Relaxed structures: P63/mmc Tb(10-11) on Pnma GeS(100)

2 cells of Tb(10-11) on 3 of GeS(100), with [1-210] along [010]; the film is strained by +2.5% and −0.9% in the plane and −0.5% along its normal. The learned potential PET-MAD placed the film on the substrate, for up to three pairs of terminations. DFT then relaxed up to 6 Å on each side of the interface, with the rest of the substrate held and the rest of the film rigid, and the same atoms of each slab alone.

The interface (Ge30S30Tb20), relaxed in r2SCAN+rVV10:
80
Lattice="3.6021 0 0 0 13.2279 0 0 0 50.4" pbc="T T F"
Ge 2.701 2.646 6.506
Ge 2.701 7.055 6.506
Ge 2.701 11.465 6.506
S 0.903 4.247 6.817
S 0.903 8.656 6.817
S 0.903 13.065 6.817
S 2.705 2.056 8.848
S 2.705 6.465 8.848
S 2.705 10.875 8.848
Ge 0.904 0.457 9.149
Ge 0.904 4.867 9.149
Ge 0.904 9.276 9.149
Ge 2.702 3.83 11.871
Ge 2.702 8.24 11.871
Ge 2.702 12.649 11.871
S 0.9 2.235 12.166
S 0.9 6.644 12.166
S 0.9 11.054 12.166
S 2.702 0.03 14.236
S 2.702 4.44 14.236
S 2.702 8.849 14.236
Ge 0.9 1.626 14.531
Ge 0.9 6.035 14.531
Ge 0.9 10.444 14.531
Ge 2.702 2.784 17.13
Ge 2.702 7.193 17.13
Ge 2.702 11.602 17.13
S 0.9 4.379 17.425
S 0.9 8.788 17.425
S 0.9 13.197 17.425
S 2.702 2.174 19.495
S 2.702 6.584 19.495
S 2.702 10.993 19.495
Ge 0.9 0.579 19.791
Ge 0.9 4.988 19.791
Ge 0.9 9.398 19.791
Ge 2.702 3.83 22.389
Ge 2.702 8.24 22.389
Ge 2.702 12.649 22.389
S 0.9 2.235 22.685
S 0.9 6.644 22.685
S 0.9 11.054 22.685
S 2.702 0.03 24.755
S 2.702 4.44 24.755
S 2.702 8.849 24.755
Ge 0.9 1.626 25.05
Ge 0.9 6.035 25.05
Ge 0.9 10.444 25.05
Ge 2.682 7.04 27.31
S 0.894 8.59 27.771
Ge 2.719 2.958 28.054
S 0.918 1.139 28.341
S 0.923 5.074 28.383
Ge 2.715 11.381 28.776
Ge 0.913 9.945 29.655
S 2.724 3.052 30.512
Ge 0.917 5.658 30.55
S 2.716 7.283 30.538
Ge 0.952 1.166 30.567
S 2.708 12.348 30.997
Tb 2.711 9.72 31.959
Tb 0.925 3.287 32.568
Tb 0.896 12.887 33.043
Tb 2.714 6.357 33.126
Tb 0.909 8.407 35.201
Tb 2.707 1.732 35.321
Tb 0.908 4.788 35.718
Tb 2.708 11.366 35.689
Tb 0.908 0.128 37.945
Tb 2.709 6.742 37.945
Tb 2.709 3.172 38.401
Tb 0.908 9.786 38.401
Tb 0.912 5.169 40.725
Tb 2.713 11.783 40.725
Tb 0.91 1.613 41.204
Tb 2.712 8.227 41.204
Tb 2.713 3.64 43.367
Tb 0.912 10.254 43.367
Tb 2.712 0.074 43.785
Tb 0.911 6.688 43.785

The strained slab of P63/mmc Tb(10-11) alone (Tb20), relaxed in r2SCAN+rVV10:
20
Lattice="3.6021 0 0 0 13.2279 0 0 0 25.6" pbc="T T F"
Tb 0.884 3.351 7.306
Tb 2.684 9.965 7.306
Tb 2.687 6.335 7.652
Tb 0.885 12.949 7.653
Tb 2.686 1.719 9.841
Tb 0.885 8.333 9.84
Tb 0.886 4.809 10.307
Tb 2.687 11.423 10.307
Tb 0.885 0.166 12.572
Tb 2.687 6.78 12.572
Tb 2.687 3.211 13.028
Tb 0.885 9.825 13.028
Tb 0.889 5.208 15.352
Tb 2.69 11.822 15.352
Tb 0.888 1.652 15.831
Tb 2.689 8.265 15.831
Tb 2.69 3.679 17.994
Tb 0.889 10.293 17.994
Tb 2.689 0.113 18.412
Tb 0.888 6.727 18.412
